Relaxed surfaces of Co10AlB3 (Fm-3m)

Miller indices refer to the conventional cell with roughly a = 10.4 Å. A slab's termination, or an adsorbate's site, needn't be the most stable one. Unless it was free, the lattice is the bulk crystal's, which may come from another functional.

A (111) slab (4 Al, 12 B and 40 Co atoms, net moment 45.5 μB), relaxed in RPBE with the first 28 atoms held:
56
Lattice="7.4139 0 0 -3.707 6.4206 0 0 0 25.2348" pbc="T T F"
Co 2.486 0.035 5.851
Co 4.928 0.035 5.851
Co 1.273 2.136 5.851
Co 6.141 2.136 5.851
Co 2.494 4.25 5.851
Co 4.92 4.25 5.851
Co 0 0 6.493
Al 3.707 2.14 6.973
B 0 1.903 7.452
B -2.058 5.469 7.452
B 2.058 5.469 7.452
Co -1.233 3.569 7.819
Co 1.233 3.569 7.819
Co 0 5.704 7.819
Co 1.766 1.019 8.05
Co 5.648 1.019 8.05
Co 3.707 4.382 8.05
Co 0 2.013 9.498
Co -1.964 5.414 9.498
Co 1.964 5.414 9.498
Co 3.707 0.703 9.781
Co 2.463 2.859 9.781
Co 4.951 2.859 9.781
B 1.651 0.953 10.135
B 5.763 0.953 10.135
B 3.707 4.514 10.135
Al 0 4.28 10.3
Co 0 0 10.921
Co -1.218 2.143 11.811
Co 1.218 2.143 11.811
Co -2.46 4.294 11.811
Co 2.46 4.294 11.811
Co -1.242 6.404 11.811
Co 1.242 6.404 11.811
Co 0 4.28 12.72
Al 0 0 13.313
B -1.658 3.323 13.503
B 1.658 3.323 13.503
B 0 6.195 13.503
Co 2.447 1.413 13.833
Co 4.966 1.413 13.833
Co 3.707 3.595 13.833
Co 0 2.242 14.129
Co -1.765 5.3 14.129
Co 1.765 5.3 14.129
Co -1.708 3.294 15.563
Co 1.708 3.294 15.563
Co 0 6.252 15.563
Co 1.265 0.73 15.821
Co 6.149 0.73 15.821
Co 3.707 4.96 15.821
Al 3.707 2.14 16.071
B 0 2.37 16.164
B -1.654 5.235 16.164
B 1.654 5.235 16.164
Co 0 4.28 16.942

A (111) slab with O added as an adsorbate (4 Al, 12 B, 40 Co and 1 O atoms, net moment 46 μB), relaxed in RPBE with the first 28 atoms held:
57
Lattice="7.4139 0 0 -3.707 6.4206 0 0 0 25.2348" pbc="T T F"
Co 0 4.28 5.801
B 0 2.368 6.576
B -1.656 5.236 6.576
B 1.656 5.236 6.576
Al 3.707 2.14 6.663
Co 1.265 0.73 6.919
Co 6.149 0.73 6.919
Co 3.707 4.96 6.919
Co -1.709 3.294 7.177
Co 1.709 3.294 7.177
Co 0 6.254 7.177
Co 0 2.246 8.61
Co -1.762 5.298 8.61
Co 1.762 5.298 8.61
Co 2.45 1.414 8.905
Co 4.964 1.414 8.905
Co 3.707 3.592 8.905
B -1.651 3.327 9.243
B 1.651 3.327 9.243
B 0 6.187 9.243
Al 0 0 9.408
Co 0 4.28 10.029
Co -1.218 2.14 10.921
Co 1.218 2.14 10.921
Co -2.463 4.295 10.921
Co 2.463 4.295 10.921
Co -1.244 6.406 10.921
Co 1.244 6.406 10.921
Co 0.003 0.002 11.801
Al -0.002 4.279 12.435
B 1.647 0.951 12.603
B 5.769 0.951 12.605
B 3.708 4.52 12.605
Co 3.708 0.716 12.947
Co 2.474 2.853 12.947
Co 4.949 2.857 12.961
Co -0.002 2.006 13.237
Co -1.97 5.416 13.237
Co 1.974 5.42 13.227
Co 1.752 1.011 14.679
Co 5.666 1.012 14.688
Co 3.709 4.401 14.688
Co -1.25 3.559 14.928
Co 1.228 3.566 14.895
Co -0.004 5.701 14.894
B -0.009 1.905 15.292
B -2.062 5.461 15.292
B 2.055 5.467 15.268
Al 3.707 2.14 15.632
Co 0.003 0.002 16.258
Co 4.937 0.03 16.857
Co 2.507 0.064 16.864
Co 1.309 2.139 16.864
Co 2.495 4.261 16.857
Co 6.182 2.115 16.977
Co 4.923 4.296 16.977
O -1.751 3.269 18.223
